Relaxed structures: Pm-3m KZnF3(110) on Fm-3m CeO2(110)

1 cell of KZnF3(110) on 1 of CeO2(110), with [001] along [1-10]; the film is strained by −5.0% and −5.0% in the plane and +4.9% along its normal. The learned potential PET-MAD placed the film on the substrate, for up to three pairs of terminations. DFT then relaxed up to 6 Å on each side of the interface, with the rest of the substrate held and the rest of the film rigid, and the same atoms of each slab alone.

The interface (10 Ce, 21 F, 7 K, 20 O and 7 Zn atoms), relaxed in r2SCAN+rVV10:
65
Lattice="3.8341 0 0 0 5.4222 0 0 0 53.76" pbc="T T F"
O 0 1.415 6.965
O 3.826 3.987 6.969
Ce 1.918 2.706 7.093
Ce 0.001 5.419 8.729
O 1.92 1.36 8.84
O 1.917 4.057 8.84
O 0.001 1.354 10.756
Ce 1.918 2.711 10.8
O 3.833 4.06 10.755
Ce 0 0 12.664
O 1.917 1.355 12.664
O 1.917 4.067 12.664
O 0 1.355 14.581
Ce 1.917 2.711 14.581
O 0 4.067 14.581
Ce 0 0 16.498
O 1.917 1.355 16.498
O 1.917 4.067 16.498
O 0 1.355 18.415
Ce 1.917 2.711 18.415
O 0 4.067 18.415
Ce 0.001 0.003 20.304
O 1.918 1.357 20.332
O 1.918 4.072 20.33
O 0.002 4.079 22.234
O 0.001 1.368 22.255
Ce 1.919 2.727 22.322
Ce 0.002 0.008 24.026
O 1.92 4.151 24.09
O 1.919 1.348 24.227
F 0.012 4.671 26.315
K 1.927 3.01 26.549
F 1.935 0.621 27.566
Zn 0.018 0.416 27.869
F 0.02 2.167 28.732
F 0.026 4.781 29.449
Zn 0.027 3.099 30.538
F 1.944 3.025 30.666
K 1.944 0.395 30.819
F 0.028 1.721 32.11
F 0.028 4.432 32.11
Zn 0.028 0.366 33.606
F 1.945 0.366 33.606
K 1.945 3.077 33.606
F 0.028 1.721 35.102
F 0.028 4.432 35.102
K 1.945 0.366 36.598
Zn 0.028 3.077 36.598
F 1.945 3.077 36.598
F 0.028 1.721 38.094
F 0.028 4.432 38.094
Zn 0.028 0.366 39.59
F 1.945 0.366 39.59
K 1.945 3.077 39.59
F 0.028 1.721 41.087
F 0.028 4.432 41.087
K 1.946 0.391 42.547
Zn 0.029 3.074 42.588
F 1.947 3.069 42.581
F 0.027 4.55 43.948
F 0.026 1.791 44.166
Zn 0.029 0.328 45.55
K 1.944 3.227 45.573
F 1.948 0.701 45.725
F 0.025 4.325 46.767

The strained slab of Pm-3m KZnF3(110) alone (21 F, 7 K and 7 Zn atoms), relaxed in r2SCAN+rVV10:
35
Lattice="3.8341 0 0 0 5.4222 0 0 0 33.6" pbc="T T F"
F 0.006 5.169 6.651
F 1.923 1.544 7.674
K 1.923 4.073 7.817
Zn 0.006 1.177 7.857
F 0.006 2.651 9.225
F 0.006 5.409 9.466
Zn 0.006 3.924 10.81
F 1.923 3.916 10.825
K 1.923 1.24 10.861
F 0.007 2.572 12.314
F 0.007 5.283 12.314
Zn 0.007 1.216 13.81
F 1.924 1.216 13.81
K 1.924 3.927 13.81
F 0.007 2.572 15.306
F 0.007 5.283 15.306
K 1.924 1.216 16.802
Zn 0.007 3.927 16.802
F 1.924 3.927 16.802
F 0.007 2.572 18.299
F 0.007 5.283 18.299
Zn 0.007 1.216 19.795
F 1.924 1.216 19.795
K 1.924 3.927 19.795
F 0.007 2.572 21.291
F 0.007 5.283 21.291
K 1.924 1.241 22.752
Zn 0.007 3.924 22.792
F 1.925 3.92 22.785
F 0.006 5.401 24.152
F 0.004 2.641 24.37
Zn 0.007 1.178 25.754
K 1.922 4.078 25.777
F 1.926 1.551 25.929
F 0.003 5.176 26.972
